Relaxed surfaces of HgGa4Sb4Te (Cm)

Miller indices refer to the conventional cell with roughly a = 14.5 Å, b = 4.4 Å, c = 10.7 Å, beta = 119.5°. A slab's termination, or an adsorbate's site, needn't be the most stable one. Unless it was free, the lattice is the bulk crystal's, which may come from another functional.

A (11-2) slab (16 Ga, 4 Hg, 16 Sb and 4 Te atoms), relaxed in r2SCAN+rVV10 with the first 14 atoms held:
40
Lattice="7.5807 0 0 -0.0631 11.5936 0 0 0 27.3099" pbc="T T F"
Sb 1.18 6.683 11.537
Hg 0.031 11.447 11.774
Sb 2.634 10.73 12.215
Ga 1.236 4.254 12.593
Sb 3.718 3.316 12.829
Ga 2.523 8.278 13.193
Sb 4.972 7.373 13.44
Ga 3.74 0.884 13.87
Te 6.274 0.184 14.298
Ga 4.987 4.953 14.488
Sb 7.517 4.237 14.902
Hg 6.368 9.001 15.139
Sb 1.39 8.284 15.58
Ga -0.008 1.808 15.958
Ga 6.063 4.449 7.079
Te 1.166 5.361 7.336
Sb 2.723 9.094 7.902
Sb 4.245 1.592 8.56
Hg 1.943 3.014 8.596
Ga 0.397 9.491 8.734
Ga 2.477 6.71 9.212
Sb 4.969 5.755 9.36
Ga 3.559 10.899 9.729
Sb 5.98 9.792 10.264
Ga 4.934 3.318 10.466
Te 7.549 2.645 10.852
Ga 6.204 7.257 11.125
Sb 2.441 0.777 16.105
Ga 1.203 5.86 16.645
Sb 3.644 4.866 16.795
Ga 2.447 10.023 17.303
Ga 3.493 2.431 17.831
Te 4.997 9.164 17.812
Sb 6.092 1.862 18.185
Hg 5.591 5.99 18.306
Ga 6.653 10.979 18.646
Sb 0.533 5.908 19.248
Ga 0.441 3.276 19.289
Sb 1.402 10.552 19.716
Sb 2.343 1.708 20.152

A (30-2) slab (40 Ga, 10 Hg, 40 Sb and 10 Te atoms), relaxed in r2SCAN+rVV10 with the first 40 atoms held:
100
Lattice="4.342 0 0 0 62.2391 0 0 0 25.2239" pbc="T T F"
Sb 0 20.215 11.305
Ga 2.171 21.727 11.333
Sb 0 26.544 11.269
Ga 2.171 28.04 11.297
Sb 0 51.334 11.305
Ga 2.171 52.847 11.333
Sb 0 57.663 11.269
Ga 2.171 59.16 11.297
Te 0 1.361 11.401
Hg 2.171 3.292 11.387
Sb 0 7.692 11.352
Ga 2.171 9.209 11.417
Ga 2.171 15.582 11.398
Te 0 32.481 11.401
Hg 2.171 34.411 11.387
Sb 0 38.812 11.352
Ga 2.171 40.328 11.417
Ga 2.171 46.702 11.398
Sb 0 14.081 11.518
Sb 0 45.201 11.518
Sb 2.171 10.876 13.494
Ga 0 12.389 13.522
Sb 2.171 17.205 13.458
Ga 0 18.702 13.486
Sb 2.171 29.473 13.541
Sb 2.171 41.996 13.494
Ga 0 43.508 13.522
Sb 2.171 48.325 13.458
Ga 0 49.822 13.486
Sb 2.171 60.593 13.541
Ga 0 6.244 13.586
Te 2.171 23.142 13.59
Hg 0 25.073 13.576
Ga 0 30.99 13.606
Ga 0 37.363 13.586
Te 2.171 54.262 13.59
Hg 0 56.192 13.576
Ga 0 62.109 13.606
Sb 2.171 4.743 13.706
Sb 2.171 35.863 13.706
Sb 0 2.003 7.545
Sb 2.171 3.725 8.475
Sb 2.171 35.567 8.822
Sb 2.171 29.298 8.914
Te 2.171 10.399 9.043
Sb 2.171 16.824 9.011
Te 2.171 41.514 9.041
Sb 2.171 47.932 9.01
Sb 2.171 60.549 9.005
Sb 2.171 23.143 9.081
Sb 2.171 54.254 9.086
Ga 0 62.102 9.204
Ga 0 36.814 9.609
Ga 0 18.123 9.726
Ga 0 30.524 9.691
Ga 0 49.234 9.73
Hg 0 11.981 9.81
Ga 0 24.433 9.775
Hg 0 43.111 9.803
Ga 0 55.553 9.789
Ga 0 5.079 10.098
Sb 0 32.696 15.633
Sb 0 1.54 15.663
Sb 0 7.855 15.676
Ga 2.171 9.375 15.725
Te 0 13.962 15.746
Sb 0 38.991 15.661
Ga 2.171 40.518 15.739
Te 0 45.03 15.725
Sb 0 51.233 15.72
Ga 2.171 3.057 15.764
Sb 0 20.038 15.776
Ga 2.171 21.575 15.812
Ga 2.171 34.222 15.775
Ga 2.171 52.76 15.825
Sb 0 26.59 15.885
Ga 2.171 28.108 15.864
Hg 2.171 47.134 15.932
Sb 0 57.721 15.882
Ga 2.171 59.254 15.86
Hg 2.171 16.097 16.093
Ga 0 17.485 16.821
Ga 0 11.88 17.307
Ga 0 24.396 17.253
Ga 0 43.007 17.345
Ga 0 55.55 17.281
Hg 0 5.787 17.408
Ga 0 30.743 17.38
Hg 0 36.915 17.391
Ga 0 61.848 17.43
Ga 0 49.356 17.599
Sb 2.171 23.106 17.973
Sb 2.171 54.25 18.006
Sb 2.171 10.647 18.086
Sb 2.171 41.754 18.114
Te 2.171 4.171 18.16
Sb 2.171 29.488 18.16
Te 2.171 35.299 18.181
Sb 2.171 60.586 18.193
Sb 2.171 48.158 18.508

A (31-1) slab (16 Ga, 4 Hg, 16 Sb and 4 Te atoms), relaxed in r2SCAN+rVV10 with the first 16 atoms held:
40
Lattice="9.7557 0 0 -2.9478 9.3819 0 0 0 26.719" pbc="T T F"
Sb 4.915 3.557 11.013
Ga 2.054 7.793 11.24
Te 8.834 1.904 11.66
Ga 5.901 5.881 11.831
Ga 0.087 4.22 12.498
Sb 0.207 9.237 12.46
Sb 3.957 7.256 12.963
Ga 3.965 2.262 13.116
Sb 7.867 5.596 13.603
Hg 7.989 0.217 13.868
Sb 2.016 3.651 14.244
Ga -0.845 7.887 14.472
Te 5.935 1.998 14.891
Ga 3.002 5.975 15.062
Ga 6.944 4.314 15.729
Sb -2.691 9.331 15.691
Sb 4.667 4.908 7.062
Sb 7.292 3.714 7.545
Hg 3.985 0.587 8.144
Te 1.712 2.027 8.068
Ga 4.949 7.108 8.405
Ga 3.113 4.09 9.136
Ga -1.301 5.496 9.075
Sb 3.312 9.073 9.223
Ga 6.925 2.305 9.82
Sb 6.999 7.47 9.931
Sb 1.078 5.466 10.28
Hg 1.4 0.663 10.55
Sb 1.045 7.324 16.188
Ga 1.15 2.326 16.367
Sb 5.01 5.796 16.837
Hg 5.098 0.169 17.357
Sb -0.867 3.698 17.435
Ga 6.194 8.108 17.931
Ga -0.565 6.276 18.046
Ga 4.898 3.543 18.218
Te 2.878 1.924 18.331
Ga 7.022 2.303 18.698
Sb 4.125 9.189 19.265
Sb -1.829 7.558 19.78

A (51-3) slab (20 Ga, 5 Hg, 20 Sb and 5 Te atoms), relaxed in r2SCAN+rVV10 with the first 20 atoms held:
50
Lattice="9.8341 0 0 -0.9099 13.029 0 0 0 27.1168" pbc="T T F"
Sb 1.969 0.145 11.324
Hg 7.744 7.034 11.293
Ga 2.131 5.218 11.756
Sb 4.875 11.264 11.763
Ga 5.909 3.286 12.213
Te 9.1 9.391 12.315
Ga 0.06 1.446 12.614
Sb 3.078 7.487 12.743
Ga 2.981 12.569 13.052
Sb 6.881 5.46 13.357
Sb 1.01 3.695 13.632
Hg 6.785 10.585 13.601
Sb 4.826 1.785 14.071
Ga 1.173 8.768 14.065
Ga 4.95 6.836 14.521
Te 8.142 12.941 14.623
Ga 8.935 4.996 14.922
Sb 2.119 11.037 15.051
Ga 2.932 3.091 15.36
Sb 5.923 9.01 15.665
Sb 5.172 0.701 7.998
Ga 3.067 11.566 8.482
Sb 8.124 11.627 8.486
Sb 1.923 9.364 8.936
Ga 6.945 9.435 8.916
Sb 5.661 7.349 9.343
Te 0.452 6.136 9.844
Ga 6.007 12.648 9.811
Ga 3.595 1.676 9.916
Hg 9.041 3.797 9.886
Sb 4.153 4.166 10.331
Ga 0.157 10.894 10.286
Ga 3.969 8.984 10.714
Sb 7.782 1.792 11.079
Sb 0.006 7.295 15.916
Hg 6.578 1.341 16.225
Ga 0.333 12.534 16.286
Sb 3.974 5.28 16.444
Ga 4.038 10.604 16.834
Te 8.346 3.498 17.046
Ga 2.241 7.031 17.245
Ga 8.056 8.758 17.24
Sb 2.537 1.453 17.503
Hg 6.403 5.36 17.788
Sb 4.111 12.989 18.12
Sb 8.673 11.247 18.183
Ga 1.031 10.111 18.62
Sb 3.156 8.785 18.931
Ga 5.888 10.062 19.149
Te 7.26 7.475 19.407

A (110) slab (24 Ga, 6 Hg, 24 Sb and 6 Te atoms), relaxed in r2SCAN+rVV10 with the first 24 atoms held:
60
Lattice="9.8341 0 0 3.9315 14.6429 0 0 0 26.6484" pbc="T T F"
Sb 8.709 2.938 11.248
Sb 10.675 10.26 11.248
Hg 0.785 0.98 11.293
Hg 2.751 8.301 11.293
Ga 3.942 4.206 12.042
Ga 5.908 11.528 12.042
Sb 1.889 5.837 12.112
Sb 3.855 13.159 12.112
Te 3.101 1.808 12.84
Te 5.066 9.129 12.84
Ga 6.973 7.272 12.861
Ga 8.939 14.594 12.861
Ga 7.773 3.173 13.702
Sb 5.852 5.004 13.691
Ga 9.739 10.495 13.702
Sb 7.817 12.325 13.691
Sb 6.912 0.785 14.502
Ga 10.75 6.213 14.54
Sb 8.878 8.106 14.502
Ga 12.716 13.535 14.54
Hg 1.744 2.01 15.401
Sb 9.668 3.968 15.355
Hg 3.709 9.331 15.401
Sb 11.633 11.29 15.355
Sb 8.271 2.635 7.135
Hg 9.069 0.06 7.634
Sb 10.304 4.597 7.827
Sb 12.417 12.034 7.822
Te 2.138 0.663 8.51
Te 3.963 8.193 8.509
Ga 2.526 3.254 8.624
Ga 4.704 10.763 8.599
Ga 9.321 9.39 8.893
Ga 6.96 2.259 9.425
Ga 5.742 6.539 9.376
Ga 7.804 13.621 9.399
Sb 4.881 4.011 9.563
Sb 7.076 11.114 9.653
Ga 9.737 5.178 10.406
Sb 8.03 7.259 10.407
Ga 11.813 12.446 10.394
Sb 10.032 14.501 10.379
Sb 3.043 6.716 16.074
Ga 7.034 12.622 16.211
Sb 4.848 14.158 16.197
Ga 5.148 4.992 16.283
Te 6.219 10.069 16.785
Ga 5.851 0.889 16.972
Ga 8.071 8.045 17.034
Te 3.978 2.797 17.12
Ga 8.189 3.937 17.504
Ga 11.419 7.892 17.794
Ga 10.606 11.636 17.785
Sb 8.643 13.405 18.103
Sb 6.748 6.028 18.151
Ga 13.049 14.413 18.244
Hg 4.47 11.032 18.63
Sb 7.594 1.792 18.844
Sb 9.653 9.287 18.878
Sb 12.324 12.384 19.761

A (51-4) slab (20 Ga, 5 Hg, 20 Sb and 5 Te atoms), relaxed in r2SCAN+rVV10 with the first 20 atoms held:
50
Lattice="11.5937 0 0 -4.837 12.132 0 0 0 24.6518" pbc="T T F"
Sb 0.857 0.35 10.333
Ga 0.089 9.426 10.32
Ga -0.631 5.192 10.865
Te 6.906 8.271 10.861
Ga 10.018 0.92 11.204
Sb 5.837 3.789 11.345
Sb 0.07 11.759 11.549
Hg 4.129 8.62 11.639
Ga 3.386 4.436 12.09
Sb -0.642 7.554 12.065
Ga 2.487 0.206 12.422
Sb 10.011 3.262 12.435
Ga -3.07 8.104 12.968
Te 4.467 11.184 12.963
Ga 7.579 3.832 13.307
Sb 3.398 6.702 13.448
Sb 2.468 2.539 13.651
Hg 1.69 11.532 13.742
Ga 0.947 7.348 14.193
Sb -3.081 10.466 14.168
Sb 6.086 9.517 7.02
Sb 5.428 6.681 7.103
Sb 4.164 0.856 7.74
Sb -1.299 10.101 8.098
Ga 4.068 10.49 8.287
Hg 9.092 3.114 8.431
Te -2.023 5.716 8.641
Ga 3.304 6.52 8.593
Ga 2.311 2.098 9.066
Ga -3.793 10.089 9.082
Sb 8.214 0.731 9.247
Sb 2.468 8.831 9.432
Hg 6.55 5.708 9.473
Ga 5.66 1.483 9.917
Sb 1.906 4.604 9.863
Sb 7.339 6.24 14.468
Ga 0.006 3.074 14.578
Te 6.733 2.092 15.107
Ga 6.157 11.048 15.105
Ga -1.98 5.795 15.534
Ga 4.874 6.894 15.682
Sb 0.775 9.601 15.651
Hg 3.886 3.293 15.801
Ga -1.1 11.716 15.845
Sb 0.424 5.37 16.023
Ga 8.593 0.673 16.296
Sb -0.476 1.239 16.428
Ga 3.085 10.409 16.467
Sb 5.346 9.202 16.837
Te 4.447 5.19 17.576
